Relaxed crystal structures

Na3Mg2F7 (I4/mmm), relaxed in r2SCAN+rVV10:
{"group": "I4/mmm", "cell": {"a": 3.853, "c": 19.335}, "sites": [["Na", "2a", 0, 0, 0], ["Na", "4e", 0, 0, 0.1865], ["Mg", "4e", 0, 0, 0.3988], ["F", "2b", 0, 0, 0.5], ["F", "4e", 0, 0, 0.2986], ["F", "8g", 0, 0.5, 0.0992]]}

Rb3Mg2Br7 (I4/mmm), relaxed in r2SCAN+rVV10:
{"group": "I4/mmm", "cell": {"a": 5.281, "c": 27.339}, "sites": [["Rb", "2a", 0, 0, 0], ["Rb", "4e", 0, 0, 0.1813], ["Mg", "4e", 0, 0, 0.4009], ["Br", "2b", 0, 0, 0.5], ["Br", "4e", 0, 0, 0.3049], ["Br", "8g", 0, 0.5, 0.0948]]}

K3Ca2F7 (I4/mmm), relaxed in r2SCAN+rVV10:
{"group": "I4/mmm", "cell": {"a": 4.378, "c": 21.998}, "sites": [["K", "2a", 0, 0, 0], ["K", "4e", 0, 0, 0.1855], ["Ca", "4e", 0, 0, 0.3994], ["F", "2b", 0, 0, 0.5], ["F", "4e", 0, 0, 0.2994], ["F", "8g", 0, 0.5, 0.098]]}

K3Ca2Cl7 (I4/mmm), relaxed in r2SCAN+rVV10:
{"group": "I4/mmm", "cell": {"a": 5.293, "c": 26.146}, "sites": [["K", "2a", 0, 0, 0], ["K", "4e", 0, 0, 0.1809], ["Ca", "4e", 0, 0, 0.3971], ["Cl", "2b", 0, 0, 0.5], ["Cl", "4e", 0, 0, 0.296], ["Cl", "8g", 0, 0.5, 0.0983]]}
